Relaxed structures from a DFT study of NH2 adsorbed on Ru(0001) precovered with 1.3 (EtCp) per nm²

They can include metastable forms and reference structures, such as a clean host or a free molecule. Learned potentials proposed many of the starting structures, and made any amorphous part.

A slab (C14H20NRu100), relaxed in rev-vdW-DF2 with the first 50 atoms held:
135
Lattice="13.5531 0 0 -6.7765 11.7373 0 0 0 25" pbc="T T F"
Ru 0 1.565 6
Ru 2.711 1.565 6
Ru 5.421 1.565 6
Ru 8.132 1.565 6
Ru 10.842 1.565 6
Ru -1.355 3.912 6
Ru 1.355 3.912 6
Ru 4.066 3.912 6
Ru 6.777 3.912 6
Ru 9.487 3.912 6
Ru -2.711 6.26 6
Ru 0 6.26 6
Ru 2.711 6.26 6
Ru 5.421 6.26 6
Ru 8.132 6.26 6
Ru -4.066 8.607 6
Ru -1.355 8.607 6
Ru 1.355 8.607 6
Ru 4.066 8.607 6
Ru 6.776 8.607 6
Ru -5.421 10.955 6
Ru -2.711 10.955 6
Ru 0 10.955 6
Ru 2.711 10.955 6
Ru 5.421 10.955 6
Ru 1.355 0.782 8.138
Ru 4.066 0.782 8.138
Ru 6.777 0.782 8.138
Ru 9.487 0.782 8.138
Ru 12.198 0.782 8.138
Ru 0 3.13 8.138
Ru 2.711 3.13 8.138
Ru 5.421 3.13 8.138
Ru 8.132 3.13 8.138
Ru 10.843 3.13 8.138
Ru -1.355 5.477 8.138
Ru 1.355 5.477 8.138
Ru 4.066 5.477 8.138
Ru 6.777 5.477 8.138
Ru 9.487 5.477 8.138
Ru -2.711 7.825 8.138
Ru 0 7.825 8.138
Ru 2.711 7.825 8.138
Ru 5.421 7.825 8.138
Ru 8.132 7.825 8.138
Ru -4.066 10.172 8.138
Ru -1.355 10.172 8.138
Ru 1.355 10.172 8.138
Ru 4.066 10.172 8.138
Ru 6.777 10.172 8.138
Ru -0.007 1.566 10.239
Ru 2.698 1.566 10.269
Ru 5.433 1.573 10.272
Ru 8.129 1.578 10.278
Ru 10.84 1.562 10.276
Ru -1.351 3.921 10.261
Ru 1.359 3.916 10.26
Ru 4.062 3.913 10.283
Ru 6.776 3.908 10.274
Ru 9.477 3.914 10.262
Ru -2.707 6.267 10.278
Ru 0.006 6.263 10.285
Ru 2.714 6.258 10.274
Ru 5.417 6.266 10.286
Ru 8.13 6.261 10.271
Ru -4.062 8.609 10.274
Ru -1.361 8.61 10.272
Ru 1.351 8.61 10.27
Ru 4.068 8.606 10.27
Ru 6.771 8.608 10.279
Ru -2.707 10.945 10.275
Ru -5.421 10.957 10.277
Ru -0.002 10.956 10.273
Ru 2.707 10.959 10.279
Ru 5.424 10.953 10.274
Ru 9.501 0.738 12.32
Ru 12.172 0.744 12.332
Ru 4.045 0.804 12.289
Ru 0.017 3.138 12.341
Ru 5.425 3.137 12.331
Ru -1.321 5.514 12.332
Ru 1.351 5.52 12.334
Ru 4.077 5.49 12.332
Ru 6.733 5.5 12.334
Ru 9.473 5.507 12.341
Ru 0.004 7.816 12.336
Ru 2.717 7.821 12.338
Ru 5.414 7.833 12.343
Ru -2.693 7.868 12.338
Ru 8.126 7.852 12.329
Ru -4.072 10.136 12.333
Ru 1.411 10.141 12.319
Ru 6.773 10.139 12.333
Ru 4.077 10.172 12.34
Ru 6.755 0.739 12.392
Ru 1.349 0.756 12.398
Ru 2.733 3.131 12.433
Ru 8.14 3.123 12.434
Ru 10.834 3.121 12.35
Ru -1.338 10.198 12.412
N -0.707 11.368 14.066
C 0.449 1.525 14.446
C 10.675 4.487 14.394
C 1.803 1.015 14.52
C 2.687 2.212 14.508
C 0.451 2.989 14.452
C 10.387 3.07 14.479
C 1.868 3.395 14.504
C 9.429 5.234 14.476
C 8.915 2.944 14.585
C 8.345 4.255 14.618
H 6.515 5.427 14.585
H 5.354 0.031 14.681
H 5.83 2.952 14.659
H -1.914 4.935 14.669
H 0.005 10.931 14.66
H -0.408 0.932 14.785
H 2.187 4.355 14.916
H -3.716 11.03 14.891
H 8.432 2.063 15.007
H 3.684 2.191 14.952
H 11.056 2.354 14.96
H -0.305 3.543 15.016
H 9.376 6.215 14.956
C 7.036 4.669 15.231
H -5.432 10.772 15.186
C -4.623 11.511 15.311
C 6.066 3.55 15.567
H 5.125 3.957 15.964
H 7.275 5.245 16.147
H 6.491 2.854 16.307
C 2.371 0.07 16.802
H 3.205 0.772 16.956
H 1.47 0.52 17.247
H -4.176 10.883 17.352

A slab (C14H20NRu100), relaxed in rev-vdW-DF2 with the first 50 atoms held:
135
Lattice="13.5531 0 0 -6.7765 11.7373 0 0 0 25" pbc="T T F"
Ru 0 1.565 6
Ru 2.711 1.565 6
Ru 5.421 1.565 6
Ru 8.132 1.565 6
Ru 10.842 1.565 6
Ru -1.355 3.912 6
Ru 1.355 3.912 6
Ru 4.066 3.912 6
Ru 6.777 3.912 6
Ru 9.487 3.912 6
Ru -2.711 6.26 6
Ru 0 6.26 6
Ru 2.711 6.26 6
Ru 5.421 6.26 6
Ru 8.132 6.26 6
Ru -4.066 8.607 6
Ru -1.355 8.607 6
Ru 1.355 8.607 6
Ru 4.066 8.607 6
Ru 6.776 8.607 6
Ru -5.421 10.955 6
Ru -2.711 10.955 6
Ru 0 10.955 6
Ru 2.711 10.955 6
Ru 5.421 10.955 6
Ru 1.355 0.782 8.138
Ru 4.066 0.782 8.138
Ru 6.777 0.782 8.138
Ru 9.487 0.782 8.138
Ru 12.198 0.782 8.138
Ru 0 3.13 8.138
Ru 2.711 3.13 8.138
Ru 5.421 3.13 8.138
Ru 8.132 3.13 8.138
Ru 10.843 3.13 8.138
Ru -1.355 5.477 8.138
Ru 1.355 5.477 8.138
Ru 4.066 5.477 8.138
Ru 6.777 5.477 8.138
Ru 9.487 5.477 8.138
Ru -2.711 7.825 8.138
Ru 0 7.825 8.138
Ru 2.711 7.825 8.138
Ru 5.421 7.825 8.138
Ru 8.132 7.825 8.138
Ru -4.066 10.172 8.138
Ru -1.355 10.172 8.138
Ru 1.355 10.172 8.138
Ru 4.066 10.172 8.138
Ru 6.777 10.172 8.138
Ru 2.717 6.262 10.247
Ru -0.004 1.565 10.274
Ru 2.702 1.573 10.277
Ru 5.429 1.567 10.272
Ru 8.134 1.571 10.271
Ru 10.839 1.561 10.282
Ru -1.356 3.912 10.276
Ru 1.354 3.914 10.25
Ru 4.063 3.91 10.275
Ru 6.777 3.913 10.274
Ru 9.484 3.921 10.284
Ru -2.72 6.258 10.26
Ru 0.004 6.264 10.262
Ru 5.42 6.26 10.279
Ru 8.129 6.253 10.276
Ru -4.071 8.609 10.27
Ru -1.355 8.61 10.271
Ru 1.352 8.607 10.28
Ru 4.072 8.605 10.271
Ru 6.77 8.61 10.287
Ru -2.709 10.942 10.274
Ru -5.425 10.956 10.278
Ru -0.003 10.963 10.27
Ru 2.71 10.964 10.269
Ru 5.423 10.956 10.271
Ru 1.339 0.75 12.335
Ru 4.017 0.777 12.295
Ru 9.502 0.78 12.34
Ru 12.191 0.782 12.344
Ru -0.015 3.098 12.326
Ru 5.456 3.126 12.326
Ru 8.116 3.105 12.338
Ru 10.844 3.084 12.324
Ru 1.361 5.478 12.346
Ru 6.776 5.456 12.331
Ru 0.042 7.844 12.328
Ru 5.424 7.844 12.332
Ru 8.085 7.843 12.346
Ru -2.716 7.861 12.33
Ru 2.713 7.856 12.333
Ru 1.405 10.139 12.312
Ru -4.09 10.204 12.332
Ru 4.071 10.163 12.337
Ru 6.774 10.188 12.34
Ru 6.762 0.763 12.411
Ru 2.717 3.103 12.442
Ru -1.373 5.471 12.365
Ru 4.084 5.467 12.399
Ru 9.486 5.46 12.415
Ru -1.321 10.22 12.393
N -0.689 11.355 14.065
C -1.521 6.764 14.41
H 7.843 7.91 14.401
C 1.938 3.685 14.509
C 3.972 4.864 14.51
C 1.618 5.124 14.452
C -1.921 5.378 14.493
C 2.901 5.826 14.453
C -2.711 7.606 14.467
C 3.365 3.51 14.564
C 10.153 5.36 14.577
C -3.863 6.715 14.592
H 5.375 0.023 14.678
H -0.534 7.141 14.699
H 0.047 10.951 14.652
H 7.179 5.44 14.79
H 3.005 6.866 14.778
H 1.236 2.944 14.903
H -2.699 8.59 14.94
H 5.097 2.306 14.974
H 9.605 4.53 15.023
H -1.315 4.599 14.958
H 4.927 5.077 14.991
H 0.768 5.527 15.008
H 3.548 1.442 15.104
C 8.382 7.221 15.128
C 4.051 2.401 15.328
C 7.402 6.163 15.603
H 6.456 6.627 15.917
H 8.613 7.927 15.948
H 7.81 5.59 16.449
C 4.044 2.659 16.842
H 4.554 3.604 17.084
H 3.015 2.723 17.224
H 4.56 1.85 17.379

A slab (C14H20NRu100), relaxed in rev-vdW-DF2 with the first 50 atoms held:
135
Lattice="13.5531 0 0 -6.7765 11.7373 0 0 0 25" pbc="T T F"
Ru 0 1.565 6
Ru 2.711 1.565 6
Ru 5.421 1.565 6
Ru 8.132 1.565 6
Ru 10.842 1.565 6
Ru -1.355 3.912 6
Ru 1.355 3.912 6
Ru 4.066 3.912 6
Ru 6.777 3.912 6
Ru 9.487 3.912 6
Ru -2.711 6.26 6
Ru 0 6.26 6
Ru 2.711 6.26 6
Ru 5.421 6.26 6
Ru 8.132 6.26 6
Ru -4.066 8.607 6
Ru -1.355 8.607 6
Ru 1.355 8.607 6
Ru 4.066 8.607 6
Ru 6.776 8.607 6
Ru -5.421 10.955 6
Ru -2.711 10.955 6
Ru 0 10.955 6
Ru 2.711 10.955 6
Ru 5.421 10.955 6
Ru 1.355 0.782 8.138
Ru 4.066 0.782 8.138
Ru 6.777 0.782 8.138
Ru 9.487 0.782 8.138
Ru 12.198 0.782 8.138
Ru 0 3.13 8.138
Ru 2.711 3.13 8.138
Ru 5.421 3.13 8.138
Ru 8.132 3.13 8.138
Ru 10.843 3.13 8.138
Ru -1.355 5.477 8.138
Ru 1.355 5.477 8.138
Ru 4.066 5.477 8.138
Ru 6.777 5.477 8.138
Ru 9.487 5.477 8.138
Ru -2.711 7.825 8.138
Ru 0 7.825 8.138
Ru 2.711 7.825 8.138
Ru 5.421 7.825 8.138
Ru 8.132 7.825 8.138
Ru -4.066 10.172 8.138
Ru -1.355 10.172 8.138
Ru 1.355 10.172 8.138
Ru 4.066 10.172 8.138
Ru 6.777 10.172 8.138
Ru 1.354 3.913 10.248
Ru 2.718 6.261 10.248
Ru -0.005 1.565 10.274
Ru 2.702 1.573 10.277
Ru 5.43 1.568 10.273
Ru 8.134 1.571 10.271
Ru 10.839 1.561 10.283
Ru -1.356 3.912 10.276
Ru 4.063 3.91 10.276
Ru 6.777 3.913 10.274
Ru 9.484 3.921 10.284
Ru -2.72 6.258 10.26
Ru 0.004 6.265 10.261
Ru 5.42 6.26 10.28
Ru 8.13 6.252 10.276
Ru -4.071 8.609 10.27
Ru -1.355 8.611 10.271
Ru 1.352 8.607 10.281
Ru 4.073 8.605 10.271
Ru 6.77 8.61 10.287
Ru -2.708 10.943 10.274
Ru -5.425 10.956 10.278
Ru -0.003 10.963 10.271
Ru 2.71 10.964 10.269
Ru 5.423 10.956 10.271
Ru 1.339 0.75 12.335
Ru 4.017 0.777 12.295
Ru 9.503 0.78 12.34
Ru 12.191 0.782 12.344
Ru -0.015 3.098 12.327
Ru 5.456 3.127 12.326
Ru 8.116 3.105 12.338
Ru 10.845 3.084 12.324
Ru 1.363 5.48 12.342
Ru 6.777 5.457 12.331
Ru 0.043 7.844 12.328
Ru 5.425 7.844 12.332
Ru 8.085 7.843 12.345
Ru -2.717 7.861 12.331
Ru 2.712 7.856 12.332
Ru 1.405 10.139 12.312
Ru -4.09 10.204 12.332
Ru 4.072 10.164 12.337
Ru 6.775 10.187 12.34
Ru 6.762 0.763 12.412
Ru 2.717 3.104 12.439
Ru -1.371 5.471 12.363
Ru 4.086 5.467 12.407
Ru 9.488 5.461 12.417
Ru -1.321 10.22 12.393
N -0.689 11.354 14.065
C 1.647 5.162 14.449
C -1.52 6.777 14.406
H 7.846 7.897 14.414
C 1.917 3.713 14.498
C 3.99 4.82 14.517
C -1.906 5.386 14.491
C 2.956 5.819 14.463
C -2.717 7.607 14.467
C 3.338 3.485 14.562
C 10.168 5.356 14.579
C -3.861 6.706 14.594
H 5.375 0.021 14.679
H -0.535 7.163 14.693
H 0.047 10.95 14.652
H 7.184 5.422 14.775
H 3.094 6.851 14.796
H 1.187 2.995 14.883
H -2.713 8.592 14.939
H 5.027 2.242 15.013
H 9.628 4.52 15.024
H -1.292 4.616 14.96
H 4.956 4.994 14.989
H 0.812 5.588 15.008
H 3.456 1.411 15.102
C 8.383 7.202 15.135
C 3.975 2.358 15.341
C 7.403 6.137 15.597
H 6.456 6.595 15.914
H 8.612 7.898 15.965
H 7.812 5.554 16.436
C 3.933 2.614 16.855
H 4.456 3.547 17.112
H 2.895 2.699 17.209
H 4.417 1.793 17.405

A slab (C14H20NRu100), relaxed in rev-vdW-DF2 with the first 50 atoms held:
135
Lattice="13.5531 0 0 -6.7765 11.7373 0 0 0 25" pbc="T T F"
Ru 0 1.565 6
Ru 2.711 1.565 6
Ru 5.421 1.565 6
Ru 8.132 1.565 6
Ru 10.842 1.565 6
Ru -1.355 3.912 6
Ru 1.355 3.912 6
Ru 4.066 3.912 6
Ru 6.777 3.912 6
Ru 9.487 3.912 6
Ru -2.711 6.26 6
Ru 0 6.26 6
Ru 2.711 6.26 6
Ru 5.421 6.26 6
Ru 8.132 6.26 6
Ru -4.066 8.607 6
Ru -1.355 8.607 6
Ru 1.355 8.607 6
Ru 4.066 8.607 6
Ru 6.776 8.607 6
Ru -5.421 10.955 6
Ru -2.711 10.955 6
Ru 0 10.955 6
Ru 2.711 10.955 6
Ru 5.421 10.955 6
Ru 1.355 0.782 8.138
Ru 4.066 0.782 8.138
Ru 6.777 0.782 8.138
Ru 9.487 0.782 8.138
Ru 12.198 0.782 8.138
Ru 0 3.13 8.138
Ru 2.711 3.13 8.138
Ru 5.421 3.13 8.138
Ru 8.132 3.13 8.138
Ru 10.843 3.13 8.138
Ru -1.355 5.477 8.138
Ru 1.355 5.477 8.138
Ru 4.066 5.477 8.138
Ru 6.777 5.477 8.138
Ru 9.487 5.477 8.138
Ru -2.711 7.825 8.138
Ru 0 7.825 8.138
Ru 2.711 7.825 8.138
Ru 5.421 7.825 8.138
Ru 8.132 7.825 8.138
Ru -4.066 10.172 8.138
Ru -1.355 10.172 8.138
Ru 1.355 10.172 8.138
Ru 4.066 10.172 8.138
Ru 6.777 10.172 8.138
Ru 4.074 3.91 10.246
Ru -0.003 1.563 10.285
Ru 2.709 1.563 10.271
Ru 5.422 1.563 10.282
Ru 8.136 1.57 10.27
Ru 10.847 1.567 10.255
Ru -1.36 3.915 10.279
Ru 1.358 3.912 10.27
Ru 6.775 3.914 10.28
Ru 9.48 3.919 10.26
Ru -2.706 6.26 10.261
Ru -0.002 6.261 10.279
Ru 2.712 6.261 10.271
Ru 5.42 6.261 10.273
Ru 8.141 6.263 10.279
Ru -4.057 8.614 10.267
Ru -1.36 8.601 10.28
Ru 1.353 8.609 10.284
Ru 4.063 8.606 10.284
Ru 6.78 8.617 10.281
Ru -5.423 10.961 10.265
Ru -2.719 10.954 10.278
Ru 0.004 10.96 10.265
Ru 2.718 10.961 10.269
Ru 5.423 10.951 10.262
Ru 1.374 0.741 12.325
Ru 4.082 0.772 12.334
Ru 6.75 0.787 12.333
Ru 9.468 0.774 12.345
Ru 0.009 3.141 12.317
Ru 5.455 3.103 12.337
Ru 8.098 3.182 12.339
Ru -1.388 5.521 12.323
Ru 6.808 5.488 12.333
Ru 9.48 5.496 12.333
Ru -0.002 7.843 12.336
Ru 5.443 7.843 12.334
Ru 8.085 7.803 12.316
Ru 2.699 7.862 12.33
Ru 4.097 10.126 12.338
Ru -1.296 10.205 12.312
Ru 1.349 10.154 12.332
Ru 6.783 10.163 12.335
Ru 12.213 0.787 12.415
Ru 2.719 3.118 12.356
Ru 10.856 3.15 12.391
Ru 1.333 5.488 12.434
Ru 4.075 5.489 12.384
Ru -2.717 7.851 12.418
Ru -4.045 10.155 12.419
N -3.353 9.018 14.056
C 9.8 2.313 14.435
C 3.803 4.227 14.435
C 11.034 0.331 14.469
C 9.66 0.854 14.475
C 11.976 1.422 14.527
C 11.195 2.682 14.51
C 2.553 3.457 14.477
C 1.475 4.477 14.488
C 3.525 5.644 14.501
C 2.056 5.792 14.531
H -4.07 8.604 14.659
H -2.63 9.433 14.652
H 8.989 2.978 14.755
H 4.754 3.792 14.762
H 4.491 11.056 14.815
H 0.482 4.257 14.893
H 7.594 0.635 15.016
H -0.609 1.336 15.022
H 1.598 1.601 15.022
H -2.022 3.593 15.01
H 4.197 6.356 14.983
H 1.562 6.659 14.971
H 1.731 10.861 15.015
H 3.351 1.585 15.146
C 8.572 0.194 15.291
C 2.463 2.214 15.339
C 8.804 0.334 16.802
C 2.36 2.538 16.836
H 8.837 1.393 17.099
H 1.456 3.125 17.056
H 2.98 11.608 17.1
H 3.229 3.122 17.173
H 2.318 1.615 17.434
H 1.22 11.584 17.367
